Relaxed structures: I4/mmm Ba2SnO4(001) on Fd-3m Ge(100)

1 cell of Ba2SnO4(001) on 1 of Ge(100), with [100] along [011]; the film is strained by −3.5% and −3.5% in the plane and +2.8% along its normal. The learned potential PET-MAD placed the film on the substrate, for up to three pairs of terminations. DFT then relaxed up to 6 Å on each side of the interface, with the rest of the substrate held and the rest of the film rigid, and the same atoms of each slab alone.

The interface (6 Ba, 16 Ge, 2 H, 12 O and 3 Sn atoms), relaxed in r2SCAN+rVV10:
39
Lattice="4.0008 0 0 0 4.0008 0 0 0 56" pbc="T T F"
H 1.194 2.016 7.135
H 2.812 2.007 7.14
Ge 0.005 2.009 8.079
Ge 0.003 0.008 9.457
Ge 2.004 0.005 10.866
Ge 2.001 2.005 12.287
Ge 0 2 13.704
Ge 0 0 15.118
Ge 2 0 16.533
Ge 2 2 17.947
Ge 0 2 19.362
Ge 0 0 20.776
Ge 2 0 22.191
Ge 2 2 23.605
Ge 3.998 2.001 25.029
Ge 0.028 0 26.455
Ge 2.034 0 27.909
Ge 1.112 2 29.09
O 1.728 2 31.053
Ba 3.555 4 31.061
O 1.618 4 33.138
Sn 1.628 2 33.173
O 3.632 2 33.161
Ba 3.628 4 35.17
O 1.633 2 35.269
O 3.626 0.001 37.855
Ba 1.627 2.001 37.947
O 1.625 0.001 39.972
Sn 3.626 0.001 39.971
O 3.628 2.001 39.971
Ba 1.626 2.001 41.995
O 3.626 0.001 42.088
O 1.625 2.005 44.67
Ba 3.624 0.001 44.765
O 1.625 0.002 46.784
Sn 1.625 2.003 46.785
O 3.625 2.002 46.784
Ba 3.627 0.001 48.811
O 1.623 2.003 48.864

The strained slab of I4/mmm Ba2SnO4(001) alone (6 Ba, 12 O and 3 Sn atoms), relaxed in r2SCAN+rVV10:
21
Lattice="4.0008 0 0 0 4.0008 0 0 0 32" pbc="T T F"
O 1.596 1.997 7.102
Ba 3.596 3.998 7.17
Sn 1.596 1.998 9.183
O 3.596 1.997 9.184
O 1.596 3.998 9.184
Ba 3.596 3.998 11.208
O 1.596 1.998 11.295
O 3.596 3.997 13.883
Ba 1.597 1.996 13.976
O 3.598 1.996 15.999
O 1.596 3.997 16
Sn 3.596 3.996 16
Ba 1.596 1.996 18.024
O 3.596 3.997 18.117
O 1.596 2 20.699
Ba 3.594 3.997 20.794
Sn 1.595 1.998 22.814
O 3.595 1.997 22.813
O 1.595 3.998 22.813
Ba 3.597 3.997 24.839
O 1.593 1.998 24.892
